Relaxed surfaces of Ti4ON3 (Pm-3m)

Miller indices refer to the conventional cell with roughly a = 4.3 Å. A slab's termination, or an adsorbate's site, needn't be the most stable one. Unless it was free, the lattice is the bulk crystal's, which may come from another functional.

A (100) slab with N added as an adsorbate (N13O4Ti16), relaxed in RPBE with the first 16 atoms held:
33
Lattice="4.2838 4.2838 0 -4.2838 4.2838 0 0 0 21.1257" pbc="T T F"
N 0 2.142 6.034
N -2.142 4.284 6.034
N 2.142 4.284 6.034
N 0 6.426 6.034
Ti 0 0 6.228
Ti -2.142 2.142 6.18
Ti 2.142 2.142 6.18
Ti 0 4.284 6.228
N 0 0 8.242
O -2.142 2.142 8.242
Ti 0 2.142 8.242
O 2.142 2.142 8.242
Ti -2.142 4.284 8.242
N 0 4.284 8.242
Ti 2.142 4.284 8.242
Ti 0 6.426 8.242
Ti -0.013 0.013 10.316
N 0.005 2.141 10.408
N -2.154 4.285 10.372
Ti -0.005 4.288 10.355
N 2.143 4.279 10.408
N -0.001 6.437 10.372
Ti -2.134 2.134 10.479
Ti 2.135 2.149 10.504
Ti -2.063 4.302 12.37
Ti -0.018 6.347 12.37
Ti -0.067 2.149 12.498
Ti 2.135 4.35 12.498
O -2.236 2.236 12.568
N 0.022 4.262 12.642
O 2.14 2.144 12.663
N -4.186 4.186 12.679
N -0.592 0.592 13.69

A (100) slab with N added as an adsorbate (N13O4Ti16), relaxed in RPBE with the first 16 atoms held:
33
Lattice="4.2838 4.2838 0 -4.2838 4.2838 0 0 0 21.1257" pbc="T T F"
N 0 0 6.002
O -2.142 2.142 6.017
O 2.142 2.142 6.017
N 0 4.284 6.002
Ti 0 2.142 6.246
Ti -2.142 4.284 6.246
Ti 2.142 4.284 6.246
Ti 0 6.426 6.246
Ti 0 0 8.242
Ti -2.142 2.142 8.242
N 0 2.142 8.242
Ti 2.142 2.142 8.242
N -2.142 4.284 8.242
Ti 0 4.284 8.242
N 2.142 4.284 8.242
N 0 6.426 8.242
Ti 0.051 2.085 10.337
Ti 2.197 4.238 10.321
Ti -2.199 4.335 10.337
Ti -0.045 6.481 10.321
O -2.136 2.148 10.408
O 2.14 2.14 10.382
N -0.019 4.265 10.378
N 0.008 0.008 10.46
Ti -0.061 4.222 12.337
N 2.082 4.36 12.387
N 0.076 6.366 12.387
Ti 2.12 6.404 12.425
N -0.014 2.177 12.614
N -2.107 4.27 12.614
Ti 0.065 0.065 12.797
Ti 2.488 2.488 13.183
N 3.481 3.481 14.291

A (100) slab with N added as an adsorbate (N13O4Ti16), relaxed in RPBE with the first 16 atoms held:
33
Lattice="4.2838 4.2838 0 -4.2838 4.2838 0 0 0 21.1257" pbc="T T F"
N 0 0 6.002
O -2.142 2.142 6.017
O 2.142 2.142 6.017
N 0 4.284 6.002
Ti 0 2.142 6.246
Ti -2.142 4.284 6.246
Ti 2.142 4.284 6.246
Ti 0 6.426 6.246
Ti 0 0 8.242
Ti -2.142 2.142 8.242
N 0 2.142 8.242
Ti 2.142 2.142 8.242
N -2.142 4.284 8.242
Ti 0 4.284 8.242
N 2.142 4.284 8.242
N 0 6.426 8.242
Ti 0.006 2.099 10.349
Ti -2.174 4.301 10.317
O -2.135 2.179 10.362
O 2.154 2.153 10.429
N -0.012 4.279 10.375
Ti 2.143 4.329 10.413
Ti 0.007 6.436 10.367
N 0 8.545 10.419
Ti 0.081 4.249 12.358
Ti 2.153 6.287 12.416
Ti 0 0.021 12.51
N -0.067 2.19 12.468
Ti 2.132 2.139 12.58
N -2.077 4.221 12.58
N 0.004 6.401 12.564
N 2.159 4.238 12.663
N -2.687 4.826 13.693

A (100) slab with N added as an adsorbate (N13O4Ti16), relaxed in RPBE with the first 16 atoms held:
33
Lattice="4.2838 4.2838 0 -4.2838 4.2838 0 0 0 21.1257" pbc="T T F"
N 0 0 6.002
O -2.142 2.142 6.017
O 2.142 2.142 6.017
N 0 4.284 6.002
Ti 0 2.142 6.246
Ti -2.142 4.284 6.246
Ti 2.142 4.284 6.246
Ti 0 6.426 6.246
Ti 0 0 8.242
Ti -2.142 2.142 8.242
N 0 2.142 8.242
Ti 2.142 2.142 8.242
N -2.142 4.284 8.242
Ti 0 4.284 8.242
N 2.142 4.284 8.242
N 0 6.426 8.242
Ti 0.05 2.142 10.341
O 2.142 2.142 10.344
Ti 2.142 4.234 10.342
Ti -2.142 4.334 10.341
Ti -0.05 6.426 10.341
N 0 0 10.404
O -2.142 2.142 10.431
N 0 4.284 10.404
Ti -4.283 4.284 12.402
Ti -0.001 4.285 12.402
Ti -2.141 2.141 12.475
N -0.059 2.143 12.49
N -2.142 4.226 12.489
N 2.142 4.343 12.491
N 0.058 6.426 12.49
Ti 2.141 2.142 13.074
N -2.141 6.418 14.725
